Relaxed surfaces of HfNAlC (P3m1)

Miller indices refer to the conventional cell with roughly a = 3.2 Å, c = 5.3 Å. A slab's termination, or an adsorbate's site, needn't be the most stable one. Unless it was free, the lattice is the bulk crystal's, which may come from another functional.

A (01-12) slab (7 Al, 7 C, 7 Hf and 7 N atoms), relaxed in r2SCAN with the first 12 atoms held:
28
Lattice="3.2569 0 0 0 7.6881 0 0 0 27.0541" pbc="T T F"
N 1.628 5.566 11.333
Hf 0 4.171 11.455
Al 0 1.208 11.888
C 1.628 2.488 11.889
N 0 7.635 13.249
Hf 1.628 6.241 13.371
Al 1.628 3.277 13.804
C 0 4.557 13.805
N 1.628 2.017 15.165
Hf 0 0.622 15.287
Al 0 5.347 15.72
C 1.628 6.627 15.721
N 1.628 1.321 7.575
Hf 0 0.08 7.74
C 1.628 6.019 8.063
Al 0 4.956 8.276
N 0 3.522 9.392
Hf 1.628 2.139 9.455
C 0 0.423 9.957
Al 1.628 6.851 10.004
N 0 4.108 17.094
Hf 1.628 2.717 17.164
C 0 1.009 17.647
Al 1.628 7.408 17.697
N 1.628 6.068 18.951
Hf 0 4.823 19.082
Al 0 1.962 19.437
C 1.628 3.045 19.519

A (11-20) slab (7 Al, 7 C, 7 Hf and 7 N atoms), relaxed in r2SCAN:
28
Lattice="5.2235 0 0 0 5.6411 0 0 0 24.7706" pbc="T T F"
N 1.111 1.142 7.52
Hf 5.194 2.881 7.644
C 3.839 4.648 7.599
Al 2.829 0.657 7.687
Hf 0.086 0.061 8.988
C 3.838 1.883 9.066
N 1.065 3.763 9.107
Al 2.932 3.75 9.132
Al 2.952 0.903 10.772
N 1.104 0.958 10.758
Hf 0.068 2.846 10.79
C 3.804 4.689 10.771
Hf 0.061 0.019 12.385
C 3.836 1.889 12.385
N 1.103 3.764 12.385
Al 2.963 3.783 12.385
Al 2.952 0.903 13.998
N 1.104 0.958 14.012
Hf 0.068 2.846 13.98
C 3.804 4.689 13.999
Al 2.932 3.75 15.639
C 3.838 1.883 15.704
N 1.065 3.763 15.663
Hf 0.086 0.061 15.782
Al 2.829 0.657 17.084
Hf 5.194 2.881 17.127
C 3.839 4.648 17.171
N 1.111 1.142 17.25

A (01-11) slab (6 Al, 6 C, 6 Hf and 6 N atoms), relaxed in r2SCAN with the first 8 atoms held:
24
Lattice="3.2569 0 0 -1.6284 5.9363 0 0 0 28.2907" pbc="T T F"
Al 1.628 5.714 12.464
C 1.628 0.989 12.878
Hf 0 2.722 13.011
N 1.628 4.081 13.345
Al 1.628 1.117 14.945
C 0 2.329 15.36
Hf 1.628 4.062 15.492
N 0 5.421 15.827
Al 1.628 3.085 7.813
C 0 4.204 7.917
N 1.628 1.321 8.218
Hf 1.628 5.872 8.193
Al 0 4.35 10.024
C 1.628 5.569 10.365
Hf 1.628 1.367 10.593
N 0 2.71 10.81
Al 0 2.44 17.473
C 1.628 3.645 17.791
Hf 0 5.353 18.024
N 0 0.801 18.304
Al 1.628 3.78 20.077
C 0 5.008 20.248
Hf 0 0.821 20.422
N 1.628 2.06 20.691

A (01-13) slab (7 Al, 7 C, 7 Hf and 7 N atoms), relaxed in r2SCAN with the first 10 atoms held:
28
Lattice="3.2569 0 0 -1.6284 9.944 0 0 0 25.2738" pbc="T T F"
Hf 0 4.825 10.852
C 1.628 3.257 11.602
Al 0 2 11.847
N 0 8.57 11.945
Hf 1.628 7.225 12.333
C 0 5.657 13.083
Al 1.628 4.4 13.329
N 0 1.026 13.426
Hf 0 9.625 13.815
C 1.628 8.057 14.565
N 1.628 1.267 7.612
Hf 0 0.123 8.028
C 0 8.37 8.691
N 0 3.828 9.095
Al 1.628 7.375 9.084
Hf 1.628 2.581 9.214
C 0 0.85 10.164
Al 0 9.621 10.373
N 1.628 6.231 10.525
Al 0 6.751 14.823
N 1.628 3.433 14.959
Hf 0 2.149 15.232
Al 1.628 9.239 16.144
C 1.628 0.437 16.203
N 0 5.746 16.382
Hf 1.628 4.557 16.759
C 0 2.892 17.524
Al 1.628 1.834 17.667
